Relaxed crystal structures

YTiO3F (C2/m), relaxed in r2SCAN:
{"group": "C2/m", "cell": {"a": 9.974, "b": 3.73, "c": 9.06, "beta": 105.25}, "sites": [["Y", "4i", 0.2376, 0, 0.1812], ["Ti", "4i", 0.384, 0, 0.5801], ["O", "4i", 0.1736, 0, 0.4306], ["O", "4i", 0.3625, 0, 0.779], ["O", "4i", 0.4256, 0, 0.3678], ["F", "4i", 0.1595, 0, 0.9232]]}

Ti(CO3)2 (Pa-3), relaxed in r2SCAN:
{"group": "Pa-3", "cell": {"a": 7.524}, "sites": [["Ti", "4a", 0, 0, 0], ["C", "8c", 0.3137, 0.3137, 0.3137], ["O", "24d", 0.3377, 0.4197, 0.1837]]}
